Relaxed structures from a DFT study of F on C's site at the Si core of the basal 90° Shockley partial in SiC (P63mc)

They can include metastable forms and reference structures, such as a clean host or a free molecule. Learned potentials proposed many of the starting structures, and made any amorphous part.

The defect in the dipole's cell (C447FSi448, charge +2, net moment 1 μB), relaxed in r2SCAN:
896
Lattice="19.5527 -20.1928 -1.5565 17.7566 20.1928 1.5522 0 0 12.3107" pbc="T T T"
Si 8.972 -2.385 -0.186
C 8.886 -5.502 -0.064
C 17.576 -17.96 -0.023
Si 19.373 -17.339 -0.015
C 19.455 -15.448 -0.015
Si 15.951 -14.776 -0.019
Si 21.245 -14.825 -0.014
C 15.975 -12.892 -0.016
C 21.282 -12.923 -0.014
Si 14.211 -12.26 -0.016
Si 19.513 -12.287 -0.014
Si 24.852 -12.318 -0.019
C 14.205 -10.393 -0.015
C 19.518 -10.396 -0.012
C 24.862 -10.405 -0.012
Si 12.429 -9.781 -0.017
Si 17.741 -9.762 -0.012
Si 23.079 -9.766 -0.01
Si 28.431 -9.773 -0.013
C 12.41 -7.911 -0.02
C 17.717 -7.871 -0.01
C 23.069 -7.853 -0.005
C 28.437 -7.836 -0.004
Si 8.88 -7.349 -0.037
Si 14.169 -7.277 -0.013
Si 19.485 -7.243 -0.007
Si 24.848 -7.221 -0.004
Si 30.23 -7.214 -0.012
C 14.128 -5.402 -0.008
C 19.433 -5.353 -0.003
C 24.816 -5.302 0.003
C 30.249 -5.281 -0.014
Si 10.641 -4.883 -0.019
Si 5.405 -4.812 -0.023
Si 15.871 -4.746 -0.004
Si 21.194 -4.713 -0.002
Si 26.596 -4.676 0.014
Si 32.076 -4.689 -0.011
C 10.651 -3.054 -0.008
C 5.486 -2.926 -0.02
C 15.774 -2.855 0.006
C 21.087 -2.817 0
C 32.141 -2.778 -0.016
Si 13.987 -2.252 0.006
Si 3.786 -2.239 0.008
Si 19.264 -2.201 0.003
Si 24.633 -2.131 0.021
Si 30.365 -2.098 -0.045
C 13.788 -0.365 0.031
C 19.07 -0.315 0.008
C 24.354 -0.258 -0.015
C 35.999 -0.301 -0.011
C 26.541 -2.709 0.067
C 4.05 -0.347 0.068
Si 5.931 0.242 0.121
Si 11.992 0.229 0.073
Si 27.494 0.565 0.336
Si 9.406 0.204 1.202
Si 29.866 0.54 1.346
C 8.068 -3.027 1.361
C 8.97 2.095 1.413
C 20.228 -17.98 1.527
C 22.119 -15.468 1.526
C 16.806 -15.426 1.519
Si 23.921 -14.856 1.521
Si 18.588 -14.804 1.522
C 13.327 -12.874 1.522
C 18.623 -12.91 1.524
C 23.952 -12.944 1.522
Si 16.86 -12.272 1.524
Si 22.177 -12.301 1.525
C 11.549 -10.404 1.523
C 16.859 -10.392 1.525
C 22.187 -10.401 1.528
C 27.537 -10.414 1.525
Si 9.772 -9.801 1.52
Si 15.084 -9.768 1.525
Si 20.405 -9.765 1.528
Si 25.756 -9.769 1.528
C 9.763 -7.939 1.509
C 15.061 -7.888 1.525
C 20.386 -7.865 1.532
C 25.754 -7.842 1.535
Si 11.527 -7.319 1.524
Si 16.821 -7.253 1.53
Si 22.159 -7.237 1.534
Si 27.54 -7.212 1.54
C 6.253 -5.455 1.514
C 11.506 -5.46 1.529
C 16.77 -5.369 1.534
C 22.112 -5.339 1.538
Si 8.026 -4.875 1.456
Si 13.239 -4.783 1.53
Si 18.522 -4.727 1.537
Si 23.879 -4.696 1.543
Si 29.368 -4.668 1.532
C 2.881 -2.871 1.539
C 13.167 -2.893 1.544
C 18.414 -2.834 1.542
C 23.776 -2.794 1.546
C 29.376 -2.705 1.522
Si 6.369 -2.358 1.525
Si 11.394 -2.309 1.527
Si 16.609 -2.216 1.546
Si 21.935 -2.185 1.542
Si 33.101 -2.167 1.523
C 1.337 -0.317 1.546
C 21.73 -0.3 1.536
C 33.343 -0.274 1.494
Si 19.912 0.327 1.545
Si 35.159 0.343 1.521
Si 25.228 0.497 1.451
C 3.351 2.193 1.548
C 19.741 2.218 1.546
C 30.107 2.376 1.509
Si 5.183 2.794 1.542
Si 10.755 2.756 1.516
Si 16.159 2.822 1.549
Si 21.482 2.863 1.545
Si 31.883 2.938 1.52
C 5.248 4.694 1.534
C 10.69 4.659 1.532
C 16.073 4.712 1.545
C 21.406 4.745 1.546
C 31.933 4.808 1.529
Si 7.057 5.303 1.508
Si 12.472 5.314 1.541
Si 17.841 5.355 1.545
Si 28.433 5.475 1.54
C 7.077 7.226 1.528
C 12.445 7.226 1.542
C 17.8 7.25 1.544
C 23.124 7.278 1.545
C 28.429 7.332 1.537
Si 10.655 7.849 1.539
Si 16.014 7.87 1.544
Si 21.344 7.887 1.544
Si 26.653 7.923 1.544
C 10.657 9.771 1.544
C 16.006 9.766 1.544
C 21.329 9.764 1.542
C 26.643 9.78 1.535
Si 14.228 10.402 1.545
Si 19.557 10.396 1.543
Si 24.866 10.387 1.538
C 14.246 12.313 1.548
C 19.569 12.287 1.543
C 24.864 12.252 1.533
Si 16.038 12.93 1.546
Si 21.345 12.899 1.541
C 16.087 14.827 1.548
C 21.385 14.781 1.541
Si 17.887 15.45 1.548
Si 16.248 17.996 1.549
C 27.534 -5.268 1.556
Si 27.518 -2.424 1.623
C 11.156 -0.419 1.594
C 16.4 -0.33 1.563
Si 3.15 0.302 1.564
Si 14.574 0.286 1.586
C 14.388 2.179 1.552
C 24.963 2.342 1.552
Si 26.687 2.981 1.59
C 26.683 4.835 1.573
Si 23.154 5.401 1.55
C 17.994 17.348 1.553
C 6.742 -0.523 1.756
C 8.275 -0.526 2.47
F 27.901 -0.64 2.63
Si 8.805 -2.356 2.905
C 30.671 -0.195 2.923
Si 8.88 -7.336 3.043
C 8.875 -5.477 3.019
Si 10.615 -4.827 3.049
C 24.455 -0.258 3.022
Si 32.5 0.387 3.007
Si 7.943 2.716 2.971
C 7.955 4.639 3.026
C 17.567 -17.96 3.053
Si 19.366 -17.339 3.061
C 19.451 -15.448 3.062
Si 15.957 -14.77 3.06
Si 21.242 -14.824 3.063
C 15.978 -12.89 3.062
C 21.281 -12.923 3.064
Si 14.211 -12.267 3.063
Si 19.512 -12.287 3.064
Si 24.854 -12.321 3.059
C 14.206 -10.398 3.064
C 19.518 -10.396 3.067
C 24.863 -10.407 3.066
Si 12.432 -9.786 3.061
Si 17.74 -9.763 3.066
Si 23.078 -9.769 3.068
Si 28.431 -9.772 3.067
C 12.416 -7.921 3.058
C 17.717 -7.872 3.069
C 23.064 -7.86 3.073
C 28.436 -7.836 3.079
Si 14.171 -7.278 3.063
Si 19.484 -7.244 3.071
Si 24.841 -7.229 3.077
Si 30.227 -7.211 3.075
C 14.131 -5.402 3.065
C 19.431 -5.354 3.076
C 24.804 -5.323 3.083
C 30.244 -5.276 3.081
Si 5.406 -4.817 3.063
Si 15.871 -4.743 3.074
Si 21.192 -4.714 3.078
Si 26.578 -4.697 3.118
Si 32.071 -4.685 3.072
C 5.491 -2.94 3.071
C 10.573 -2.934 3.057
C 15.771 -2.851 3.083
C 21.082 -2.82 3.081
C 26.514 -2.775 3.134
C 32.132 -2.775 3.066
Si 3.78 -2.248 3.078
Si 13.979 -2.245 3.088
Si 19.262 -2.201 3.081
Si 24.652 -2.148 3.071
Si 30.355 -2.081 3.06
C 3.967 -0.351 3.107
C 13.704 -0.364 3.143
C 19.063 -0.316 3.077
C 35.99 -0.299 3.066
Si 5.764 0.239 3.144
Si 0.5 0.323 3.088
Si 17.255 0.312 3.089
Si 22.576 0.355 3.057
C 6.068 2.129 3.066
C 11.666 2.12 3.087
C 17.08 2.204 3.085
C 22.375 2.239 3.083
C 27.558 2.304 3.139
C 32.7 2.271 3.055
Si 2.488 2.829 3.089
Si 13.457 2.782 3.092
Si 18.833 2.843 3.082
Si 24.091 2.913 3.096
Si 34.487 2.879 3.064
Si 29.301 3.008 3.073
C 13.381 4.681 3.082
C 18.748 4.729 3.082
C 24.044 4.785 3.094
C 29.303 4.852 3.073
Si 9.76 5.275 3.066
Si 15.16 5.335 3.084
Si 20.505 5.373 3.083
Si 25.788 5.445 3.098
Si 31.078 5.45 3.073
C 9.758 7.206 3.076
C 15.124 7.239 3.083
C 20.466 7.26 3.082
C 25.774 7.308 3.085
Si 7.978 7.854 3.071
Si 13.334 7.858 3.083
Si 18.684 7.878 3.082
Si 23.996 7.905 3.082
Si 29.313 7.931 3.077
C 13.331 9.768 3.084
C 18.672 9.765 3.082
C 23.984 9.769 3.078
Si 11.552 10.414 3.083
Si 16.898 10.399 3.083
Si 22.21 10.391 3.08
C 11.563 12.345 3.088
C 16.915 12.299 3.084
C 22.215 12.27 3.079
Si 18.698 12.918 3.083
Si 23.988 12.87 3.072
Si 13.363 12.952 3.086
C 18.747 14.809 3.085
C 13.399 14.86 3.087
Si 20.535 15.427 3.083
Si 15.215 15.47 3.086
C 15.309 17.372 3.085
Si 18.906 17.979 3.091
Si 11.822 0.221 3.189
Si 27.886 0.603 3.793
Si 8.339 0.213 4.293
C 8.054 -3.006 4.495
Si 30.01 0.564 4.51
C 8.797 2.08 4.502
C 20.224 -17.978 4.6
Si 22.037 -17.361 4.606
C 22.118 -15.466 4.601
C 16.806 -15.43 4.599
Si 23.92 -14.854 4.596
Si 18.588 -14.806 4.602
C 13.323 -12.883 4.601
C 18.623 -12.911 4.604
C 23.952 -12.943 4.598
Si 16.859 -12.274 4.603
Si 22.177 -12.301 4.603
C 11.549 -10.405 4.599
C 16.859 -10.394 4.605
C 22.187 -10.401 4.607
C 27.537 -10.416 4.602
Si 9.772 -9.802 4.595
Si 15.084 -9.768 4.602
Si 20.406 -9.764 4.606
Si 25.756 -9.768 4.607
C 9.764 -7.942 4.582
C 15.06 -7.886 4.603
C 20.387 -7.863 4.61
C 25.754 -7.843 4.614
Si 11.526 -7.316 4.587
Si 16.821 -7.253 4.607
Si 22.161 -7.233 4.613
Si 27.538 -7.205 4.625
C 6.254 -5.461 4.596
C 11.505 -5.454 4.582
C 16.77 -5.368 4.612
C 22.115 -5.333 4.618
C 27.525 -5.269 4.645
Si 8.017 -4.866 4.555
Si 13.245 -4.794 4.604
Si 18.522 -4.726 4.615
Si 23.886 -4.687 4.625
Si 29.325 -4.615 4.616
C 2.883 -2.865 4.618
C 13.181 -2.915 4.615
C 18.414 -2.833 4.62
C 23.798 -2.779 4.623
C 29.311 -2.627 4.61
Si 11.413 -2.362 4.627
Si 6.373 -2.299 4.607
Si 16.611 -2.215 4.622
Si 21.941 -2.178 4.618
Si 33.103 -2.168 4.596
C 1.35 -0.317 4.635
C 16.415 -0.33 4.628
C 21.712 -0.296 4.59
C 33.311 -0.271 4.568
Si 14.6 0.288 4.643
Si 19.901 0.328 4.609
Si 35.138 0.345 4.594
Si 25.097 0.378 4.642
C 3.365 2.187 4.631
C 14.405 2.181 4.625
C 19.732 2.218 4.62
C 24.965 2.274 4.64
C 30.158 2.407 4.61
Si 10.686 2.683 4.6
Si 5.203 2.779 4.626
Si 16.167 2.825 4.624
Si 21.471 2.863 4.619
Si 31.907 2.958 4.605
C 10.657 4.618 4.611
C 5.255 4.684 4.614
C 16.077 4.714 4.622
C 21.402 4.746 4.621
C 26.674 4.823 4.636
C 31.946 4.821 4.61
Si 7.064 5.289 4.588
Si 12.455 5.294 4.618
Si 17.844 5.356 4.622
Si 23.145 5.413 4.621
Si 28.432 5.456 4.622
C 7.079 7.217 4.605
C 12.437 7.215 4.619
C 17.802 7.251 4.621
C 23.119 7.285 4.619
C 28.428 7.319 4.617
Si 10.653 7.849 4.616
Si 16.015 7.87 4.621
Si 21.341 7.889 4.62
Si 26.653 7.92 4.62
C 10.656 9.771 4.62
C 16.006 9.766 4.621
C 21.328 9.765 4.619
C 26.643 9.776 4.612
Si 14.229 10.404 4.621
Si 19.556 10.396 4.621
Si 24.867 10.387 4.615
C 14.246 12.315 4.622
C 19.568 12.287 4.621
C 24.865 12.256 4.61
Si 16.038 12.931 4.622
Si 21.344 12.898 4.619
C 16.087 14.829 4.623
C 21.384 14.779 4.62
Si 17.887 15.452 4.624
C 17.991 17.351 4.628
Si 16.243 17.997 4.624
Si 27.362 -2.102 4.715
C 6.591 -0.403 4.686
Si 3.176 0.297 4.664
Si 26.665 2.972 4.672
C 11.026 -0.532 4.838
C 26.836 -0.269 4.94
C 9.483 -0.554 5.513
Si 8.972 -2.385 5.97
C 17.577 -17.962 6.133
Si 19.374 -17.339 6.14
C 19.455 -15.448 6.14
Si 15.945 -14.786 6.136
Si 21.245 -14.825 6.142
C 15.97 -12.9 6.139
C 21.282 -12.923 6.142
Si 14.208 -12.265 6.138
Si 19.513 -12.287 6.142
Si 24.852 -12.318 6.137
C 14.204 -10.395 6.139
C 19.519 -10.396 6.144
C 24.862 -10.405 6.145
Si 12.429 -9.781 6.137
Si 17.741 -9.762 6.143
Si 23.08 -9.764 6.146
Si 28.432 -9.774 6.144
C 12.41 -7.911 6.134
C 17.718 -7.871 6.146
Si 8.88 -7.349 6.118
Si 14.169 -7.276 6.142
Si 19.485 -7.242 6.149
Si 30.23 -7.216 6.141
C 8.887 -5.502 6.091
C 14.128 -5.401 6.147
C 30.252 -5.292 6.135
Si 10.641 -4.884 6.136
Si 5.405 -4.812 6.132
Si 32.075 -4.694 6.142
C 10.651 -3.054 6.147
C 5.485 -2.926 6.135
C 32.152 -2.785 6.133
Si 30.372 -2.118 6.124
C 24.228 -0.267 6.145
C 35.983 -0.3 6.134
C 30.668 -0.223 6.074
Si 32.507 0.379 6.114
C 11.694 2.122 6.143
C 32.702 2.262 6.143
Si 7.955 2.72 6.09
Si 34.488 2.876 6.148
C 7.959 4.642 6.126
Si 9.761 5.279 6.146
Si 7.978 7.854 6.148
C 23.07 -7.852 6.151
C 28.439 -7.843 6.154
Si 24.849 -7.215 6.154
C 19.432 -5.351 6.154
C 24.819 -5.3 6.165
Si 15.872 -4.745 6.152
Si 21.193 -4.711 6.157
Si 26.604 -4.648 6.206
C 15.775 -2.854 6.161
C 21.085 -2.813 6.159
Si 13.988 -2.252 6.161
Si 3.785 -2.239 6.163
Si 19.264 -2.198 6.16
Si 24.63 -2.129 6.193
C 13.79 -0.364 6.186
C 4.05 -0.347 6.222
C 19.069 -0.312 6.162
Si 11.994 0.23 6.228
Si 0.489 0.324 6.158
Si 17.248 0.312 6.172
Si 22.485 0.349 6.151
C 6.098 2.138 6.182
C 17.077 2.204 6.166
C 22.351 2.243 6.159
C 27.519 2.343 6.22
Si 13.47 2.794 6.155
Si 18.832 2.841 6.163
Si 24.062 2.938 6.158
Si 29.273 2.963 6.163
C 13.386 4.688 6.157
C 18.748 4.727 6.162
C 24.034 4.801 6.156
C 29.296 4.826 6.16
Si 15.164 5.338 6.159
Si 20.505 5.372 6.162
Si 25.783 5.446 6.17
Si 31.069 5.438 6.151
C 9.759 7.208 6.153
C 15.126 7.24 6.159
C 20.467 7.26 6.16
C 25.773 7.308 6.159
Si 13.335 7.857 6.157
Si 18.684 7.878 6.16
Si 23.994 7.904 6.158
Si 29.312 7.93 6.153
C 13.332 9.766 6.158
C 18.672 9.765 6.16
C 23.984 9.769 6.154
Si 11.554 10.41 6.159
Si 16.898 10.399 6.16
Si 22.21 10.391 6.157
C 11.568 12.335 6.162
C 16.914 12.3 6.161
C 22.215 12.269 6.156
Si 13.364 12.949 6.161
Si 18.697 12.919 6.16
Si 23.988 12.867 6.151
C 18.747 14.81 6.162
C 13.403 14.856 6.16
Si 20.535 15.43 6.161
Si 15.215 15.469 6.161
C 15.311 17.372 6.159
Si 18.906 17.98 6.17
C 26.549 -2.717 6.275
Si 5.931 0.242 6.276
Si 27.137 0.539 6.595
Si 9.406 0.204 7.357
C 8.068 -3.027 7.517
Si 8.026 -4.875 7.611
Si 29.935 0.407 7.644
Si 25.055 0.543 7.605
C 8.97 2.095 7.568
C 20.231 -17.98 7.682
C 22.12 -15.468 7.682
C 16.807 -15.428 7.675
Si 23.921 -14.855 7.676
Si 18.589 -14.804 7.677
C 13.326 -12.875 7.677
C 18.623 -12.91 7.68
C 23.952 -12.943 7.677
Si 16.859 -12.275 7.677
Si 22.178 -12.299 7.681
C 11.549 -10.401 7.676
C 16.859 -10.394 7.68
C 22.188 -10.398 7.684
C 27.538 -10.415 7.681
Si 9.771 -9.8 7.675
Si 15.084 -9.768 7.679
Si 20.406 -9.764 7.684
Si 25.758 -9.766 7.683
C 9.762 -7.939 7.664
C 15.061 -7.888 7.68
C 20.388 -7.863 7.688
C 25.758 -7.84 7.691
Si 11.527 -7.319 7.679
Si 16.821 -7.252 7.685
Si 22.161 -7.232 7.69
Si 27.544 -7.206 7.697
C 6.253 -5.455 7.669
C 11.506 -5.46 7.684
C 16.77 -5.368 7.69
C 22.114 -5.334 7.696
C 27.553 -5.281 7.713
Si 13.239 -4.783 7.686
Si 18.522 -4.725 7.693
Si 23.883 -4.686 7.702
Si 29.378 -4.671 7.689
C 2.88 -2.87 7.693
C 13.167 -2.893 7.699
C 18.414 -2.831 7.699
C 23.774 -2.787 7.715
C 29.448 -2.767 7.686
Si 6.369 -2.358 7.68
Si 11.394 -2.309 7.682
Si 16.61 -2.215 7.703
Si 21.933 -2.178 7.705
Si 33.11 -2.177 7.675
C 11.157 -0.42 7.749
C 1.335 -0.317 7.697
C 16.402 -0.329 7.721
C 21.703 -0.294 7.711
C 33.344 -0.28 7.651
Si 3.149 0.302 7.717
Si 14.575 0.286 7.742
Si 19.899 0.329 7.71
Si 35.161 0.343 7.675
C 3.351 2.193 7.702
C 14.389 2.179 7.708
C 19.733 2.219 7.705
C 30.09 2.292 7.694
C 24.911 2.394 7.712
Si 5.183 2.794 7.697
Si 10.756 2.756 7.671
Si 16.16 2.822 7.705
Si 21.472 2.866 7.703
Si 31.868 2.908 7.682
Si 26.655 3.011 7.737
C 5.248 4.694 7.69
C 10.69 4.659 7.687
C 16.074 4.712 7.7
C 21.403 4.748 7.703
C 31.923 4.786 7.689
C 26.669 4.854 7.719
Si 7.057 5.303 7.664
Si 12.472 5.314 7.696
Si 17.843 5.355 7.701
Si 23.148 5.408 7.705
Si 28.429 5.473 7.691
C 7.077 7.225 7.683
C 12.445 7.226 7.697
C 17.801 7.25 7.699
C 23.122 7.283 7.7
C 28.428 7.329 7.691
Si 10.656 7.848 7.694
Si 16.014 7.869 7.699
Si 21.342 7.888 7.699
Si 26.651 7.924 7.696
C 10.658 9.77 7.698
C 16.006 9.766 7.699
C 21.328 9.765 7.697
C 26.643 9.78 7.689
Si 14.228 10.402 7.699
Si 19.557 10.396 7.698
Si 24.865 10.386 7.693
C 14.245 12.313 7.7
C 19.568 12.287 7.698
C 24.863 12.252 7.688
Si 16.037 12.93 7.7
Si 21.344 12.899 7.696
C 16.086 14.828 7.7
C 21.384 14.781 7.696
Si 17.885 15.451 7.701
C 17.99 17.349 7.705
Si 16.242 17.996 7.699
Si 27.655 -2.121 7.767
C 6.742 -0.523 7.912
C 28.182 -0.257 7.873
C 8.275 -0.526 8.625
Si 8.805 -2.356 9.06
Si 7.943 2.716 9.126
C 17.577 -17.96 9.21
Si 19.373 -17.337 9.217
C 19.453 -15.447 9.217
Si 15.957 -14.771 9.214
Si 21.244 -14.823 9.218
C 15.977 -12.891 9.217
C 21.281 -12.922 9.219
Si 14.212 -12.262 9.216
Si 19.512 -12.286 9.219
Si 24.854 -12.319 9.214
C 14.207 -10.395 9.217
C 19.518 -10.395 9.222
C 24.864 -10.405 9.221
Si 12.431 -9.785 9.216
Si 17.741 -9.763 9.22
Si 23.081 -9.763 9.223
Si 28.432 -9.773 9.222
C 12.416 -7.92 9.213
C 17.717 -7.872 9.223
C 23.073 -7.85 9.227
C 28.44 -7.84 9.234
Si 8.879 -7.335 9.199
Si 14.171 -7.277 9.217
Si 19.485 -7.243 9.226
Si 24.853 -7.212 9.229
Si 30.232 -7.217 9.232
C 8.875 -5.477 9.174
C 14.131 -5.402 9.221
C 19.431 -5.353 9.232
C 24.828 -5.295 9.234
C 30.256 -5.293 9.241
Si 5.405 -4.817 9.218
Si 10.615 -4.827 9.204
Si 15.871 -4.743 9.229
Si 21.192 -4.712 9.234
Si 32.083 -4.701 9.228
Si 26.615 -4.637 9.236
C 5.49 -2.94 9.226
C 10.573 -2.934 9.212
C 15.771 -2.851 9.238
C 21.08 -2.818 9.241
C 32.17 -2.796 9.229
Si 3.78 -2.248 9.233
Si 13.978 -2.245 9.243
Si 19.261 -2.2 9.24
Si 24.683 -2.128 9.219
Si 30.401 -2.131 9.219
C 19.062 -0.315 9.245
C 35.999 -0.301 9.22
C 24.438 -0.24 9.201
C 30.779 -0.248 9.158
Si 0.506 0.322 9.241
Si 22.564 0.361 9.231
Si 32.572 0.381 9.201
C 6.067 2.129 9.221
C 11.666 2.12 9.243
C 17.08 2.205 9.243
C 22.366 2.245 9.246
C 32.709 2.264 9.219
Si 2.49 2.83 9.244
Si 13.457 2.782 9.247
Si 18.833 2.843 9.242
Si 34.495 2.881 9.222
Si 29.286 3.015 9.218
C 7.955 4.64 9.181
C 13.381 4.681 9.238
C 18.749 4.729 9.24
C 29.302 4.858 9.225
Si 9.761 5.275 9.221
Si 15.161 5.334 9.24
Si 20.505 5.374 9.242
Si 31.075 5.45 9.225
C 9.759 7.206 9.232
C 15.124 7.239 9.238
C 20.467 7.261 9.239
C 25.771 7.318 9.239
Si 7.978 7.854 9.226
Si 13.335 7.858 9.238
Si 18.685 7.878 9.238
Si 23.993 7.908 9.239
Si 29.313 7.935 9.229
C 13.332 9.768 9.239
C 18.672 9.765 9.237
C 23.982 9.771 9.233
Si 11.553 10.413 9.238
Si 16.898 10.399 9.238
Si 22.209 10.392 9.235
C 11.565 12.341 9.242
C 16.914 12.299 9.238
C 22.214 12.271 9.234
Si 13.363 12.948 9.239
Si 18.697 12.918 9.238
Si 23.987 12.871 9.227
C 18.746 14.809 9.239
C 13.403 14.853 9.239
Si 20.534 15.428 9.237
Si 15.217 15.467 9.24
C 15.316 17.368 9.239
Si 18.904 17.979 9.245
C 26.577 -2.693 9.251
C 3.966 -0.35 9.261
C 13.704 -0.364 9.298
Si 5.764 0.239 9.299
Si 11.822 0.221 9.344
Si 17.255 0.312 9.251
C 27.533 2.382 9.283
Si 24.073 2.941 9.261
C 24.037 4.805 9.257
Si 25.782 5.459 9.254
Si 27.833 0.584 9.495
Si 8.338 0.213 10.448
Si 30.064 0.567 10.64
C 9.763 -7.941 10.737
Si 11.526 -7.316 10.743
C 11.505 -5.454 10.737
Si 8.017 -4.866 10.71
C 8.054 -3.005 10.65
C 33.365 -0.278 10.742
C 8.797 2.08 10.658
Si 7.065 5.289 10.743
C 20.228 -17.978 10.757
Si 22.039 -17.36 10.762
C 22.119 -15.466 10.756
C 16.808 -15.426 10.753
Si 23.92 -14.853 10.751
Si 18.59 -14.804 10.757
C 13.328 -12.869 10.755
C 18.623 -12.91 10.758
C 23.952 -12.942 10.753
Si 16.86 -12.272 10.757
Si 22.178 -12.299 10.757
C 11.549 -10.402 10.755
C 16.859 -10.392 10.759
C 22.188 -10.398 10.761
C 27.537 -10.415 10.758
Si 9.772 -9.801 10.751
Si 15.084 -9.766 10.757
Si 20.406 -9.763 10.761
Si 25.757 -9.766 10.76
C 15.06 -7.885 10.758
C 20.389 -7.862 10.764
C 25.756 -7.839 10.768
Si 16.821 -7.253 10.762
Si 22.164 -7.231 10.766
Si 27.54 -7.201 10.77
C 6.253 -5.461 10.751
C 16.769 -5.369 10.767
C 22.121 -5.331 10.771
C 27.531 -5.258 10.782
Si 13.245 -4.794 10.76
Si 18.521 -4.727 10.771
Si 23.892 -4.681 10.768
Si 29.337 -4.622 10.764
C 2.884 -2.865 10.774
C 13.181 -2.915 10.771
C 18.411 -2.834 10.777
C 23.81 -2.773 10.77
C 29.336 -2.64 10.758
Si 11.413 -2.362 10.782
Si 6.373 -2.299 10.762
Si 16.61 -2.216 10.778
Si 21.948 -2.18 10.772
Si 33.122 -2.173 10.759
Si 27.423 -2.081 10.821
C 6.59 -0.403 10.841
C 1.353 -0.317 10.791
C 16.413 -0.33 10.786
C 21.733 -0.296 10.767
Si 3.178 0.297 10.819
Si 14.599 0.288 10.8
Si 19.91 0.328 10.776
Si 35.171 0.343 10.759
Si 25.182 0.412 10.775
C 3.366 2.187 10.786
C 14.404 2.181 10.782
C 19.736 2.218 10.781
C 24.982 2.29 10.786
C 30.134 2.4 10.756
Si 10.686 2.683 10.755
Si 5.203 2.779 10.781
Si 16.167 2.825 10.781
Si 21.475 2.865 10.783
Si 26.677 3 10.818
Si 31.908 2.955 10.758
C 10.657 4.618 10.767
C 5.256 4.684 10.77
C 16.077 4.714 10.778
C 21.404 4.748 10.782
C 26.671 4.848 10.789
C 31.94 4.818 10.764
Si 12.455 5.294 10.773
Si 17.844 5.356 10.778
Si 23.147 5.416 10.787
Si 28.428 5.477 10.769
C 7.08 7.218 10.761
C 12.437 7.215 10.774
C 17.802 7.251 10.777
C 23.12 7.288 10.78
C 28.428 7.333 10.767
Si 10.654 7.849 10.771
Si 16.015 7.87 10.776
Si 21.341 7.891 10.778
Si 26.651 7.925 10.776
C 10.657 9.77 10.776
C 16.006 9.766 10.777
C 21.327 9.766 10.775
C 26.642 9.78 10.768
Si 14.229 10.403 10.777
Si 19.556 10.397 10.776
Si 24.866 10.389 10.771
C 14.246 12.314 10.779
C 19.567 12.287 10.776
C 24.864 12.257 10.766
Si 16.038 12.93 10.778
Si 21.343 12.899 10.774
C 16.088 14.827 10.779
C 21.383 14.779 10.775
Si 17.888 15.451 10.779
C 17.995 17.35 10.784
Si 16.248 17.995 10.78
C 27.03 -0.219 10.93
C 11.026 -0.532 10.993
C 9.482 -0.553 11.668
C 30.697 -0.211 12.19
Si 7.955 2.72 12.245
Si 0.497 0.324 12.318
Si 17.248 0.312 12.328
Si 22.551 0.353 12.308
Si 32.539 0.385 12.264
C 6.099 2.139 12.337
C 11.693 2.122 12.299
C 17.078 2.204 12.323
C 22.376 2.241 12.317
C 32.706 2.268 12.292
Si 13.469 2.794 12.311
Si 18.833 2.841 12.32
Si 24.093 2.924 12.32
Si 34.495 2.881 12.301
Si 29.278 3.028 12.302
C 7.959 4.643 12.281
C 13.386 4.688 12.313
C 18.748 4.727 12.318
C 24.045 4.791 12.319
C 29.304 4.87 12.302
Si 9.761 5.279 12.301
Si 15.163 5.338 12.314
Si 20.505 5.372 12.319
Si 25.792 5.444 12.333
Si 31.076 5.457 12.304
C 9.759 7.208 12.309
C 15.125 7.24 12.315
C 20.467 7.26 12.317
C 25.776 7.308 12.32
Si 7.978 7.854 12.303
Si 13.335 7.857 12.312
Si 18.684 7.878 12.316
Si 23.996 7.905 12.317
Si 29.313 7.935 12.308
C 13.333 9.766 12.315
C 18.672 9.765 12.315
C 23.984 9.769 12.311
Si 11.554 10.409 12.316
Si 16.898 10.399 12.316
Si 22.21 10.391 12.313
C 11.569 12.334 12.322
C 16.914 12.299 12.317
C 22.214 12.27 12.312
Si 13.366 12.947 12.32
Si 18.697 12.918 12.316
Si 23.988 12.868 12.307
C 18.747 14.81 12.318
C 13.408 14.852 12.323
Si 20.535 15.43 12.317
Si 15.221 15.466 12.32
C 15.322 17.367 12.321
Si 18.908 17.98 12.327
C 27.538 2.411 12.353
